Relaxed structures from a DFT study of gaseous CF3CF2CHF2; name: 1,1,1,2,2,3,3-heptafluoropropane

They can include metastable forms and fragments. An ion may have rearranged or come apart. Learned potentials proposed many of the starting structures.

The neutral form of the molecule with SMILES FC(F)C(F)(F)C(F)(F)F (3 C, 7 F and 1 H atoms, singlet), relaxed in ωB97X-D3(BJ):
11
pbc="F F F"
F 1.041 1.147 1.272
C 1.265 0.255 0.283
F 2.257 -0.576 0.666
C -0.003 -0.59 0.048
F 0.261 -1.446 -0.963
F -0.306 -1.295 1.15
C -1.247 0.244 -0.358
F -1.675 0.994 0.653
F -2.232 -0.564 -0.741
F -0.926 1.046 -1.384
H 1.564 0.784 -0.626

The cation of the molecule with SMILES FC(F)C(F)(F)C(F)(F)F (3 C, 7 F and 1 H atoms, charge +1, doublet), relaxed in ωB97X-D3(BJ):
11
pbc="F F F"
F 1.143 1.097 1.382
C 1.466 0.41 0.356
F 2.346 -0.492 0.571
C -0.202 -0.783 0.034
F 0.233 -1.575 -0.879
F -0.359 -1.332 1.181
C -1.307 0.247 -0.413
F -1.596 1.03 0.603
F -2.355 -0.457 -0.783
F -0.832 0.951 -1.43
H 1.463 0.904 -0.622

The anion of the molecule with SMILES FC(F)C(F)(F)C(F)(F)F (3 C, 7 F and 1 H atoms, charge -1, doublet), relaxed in ωB97X-D3(BJ):
11
pbc="F F F"
F 1.519 1.547 -0.126
C 1.194 0.217 -0.46
F 2.364 -0.463 -0.298
C 0.133 -0.342 0.396
F -0.172 -1.893 -1.042
F 0.508 -0.623 1.673
C -1.251 0.182 0.339
F -1.43 1.278 1.16
F -2.176 -0.701 0.759
F -1.587 0.592 -0.894
H 0.898 0.204 -1.506

The neutral form of the molecule with SMILES F[C](C(F)F)C(F)(F)F (3 C, 6 F and 1 H atoms, doublet), relaxed in ωB97X-D3(BJ):
10
pbc="F F F"
F 0.061 -1.676 0.707
C 0.103 -0.534 0.045
C -1.138 -0.13 -0.678
F -2.157 0.069 0.21
F -1.525 -1.131 -1.511
C 1.16 0.421 0.511
F 1.194 1.491 -0.299
F 2.367 -0.155 0.509
F 0.929 0.86 1.761
H -0.993 0.785 -1.254

The cation of the molecule with SMILES F[C](C(F)F)C(F)(F)F (3 C, 6 F and 1 H atoms, charge +1, singlet), relaxed in ωB97X-D3(BJ):
10
pbc="F F F"
F 0.514 -1.726 -0.117
C 0.158 -0.545 -0.05
C -1.192 -0.151 -0.679
F -1.746 0.767 0.113
F -1.944 -1.238 -0.781
C 1.128 0.464 0.655
F 1.111 1.581 -0.039
F 2.33 -0.05 0.718
F 0.604 0.624 1.857
H -0.965 0.273 -1.676

The anion of the molecule with SMILES F[C](C(F)F)C(F)(F)F (3 C, 6 F and 1 H atoms, charge -1, singlet), relaxed in ωB97X-D3(BJ):
10
pbc="F F F"
F -0.328 -1.244 1.354
C -0.315 -0.034 0.614
C -1.069 -0.136 -0.616
F -2.448 -0.239 -0.414
F -0.825 -1.283 -1.43
C 1.065 0.417 0.475
F 1.156 1.56 -0.266
F 1.982 -0.448 -0.13
F 1.672 0.681 1.673
H -0.891 0.727 -1.259

The neutral form of the molecule with SMILES F[CH]C(F)(F)C(F)(F)F (3 C, 6 F and 1 H atoms, doublet), relaxed in ωB97X-D3(BJ):
10
pbc="F F F"
F -1.716 -1.416 0.071
C -1.408 -0.164 0.379
C -0.266 0.44 -0.367
F -0.423 0.28 -1.703
F -0.233 1.764 -0.08
C 1.129 -0.14 -0.004
F 1.176 -1.442 -0.293
F 2.095 0.484 -0.673
F 1.349 0.013 1.308
H -1.705 0.181 1.362

The cation of the molecule with SMILES F[CH]C(F)(F)C(F)(F)F (3 C, 6 F and 1 H atoms, charge +1, singlet), relaxed in ωB97X-D3(BJ):
10
pbc="F F F"
F -2.043 0.808 0.769
C -1.38 0.021 0.091
C -0.014 0.467 -0.459
F -0.063 0.2 -1.766
F 0.156 1.756 -0.227
C 1.089 -0.391 0.263
F 0.89 -1.666 -0.057
F 2.276 0.01 -0.099
F 0.901 -0.231 1.575
H -1.812 -0.973 -0.091

The anion of the molecule with SMILES F[CH]C(F)(F)C(F)(F)F (3 C, 6 F and 1 H atoms, charge -1, singlet), relaxed in ωB97X-D3(BJ):
10
pbc="F F F"
F 2.568 0.186 0.328
C 1.193 0.391 0.693
C 0.348 -0.299 -0.24
F 0.448 0.025 -1.664
F 0.539 -1.671 -0.29
C -1.152 -0.077 0.062
F -1.94 -0.603 -0.902
F -1.465 1.232 0.144
F -1.543 -0.651 1.212
H 1.005 1.467 0.657
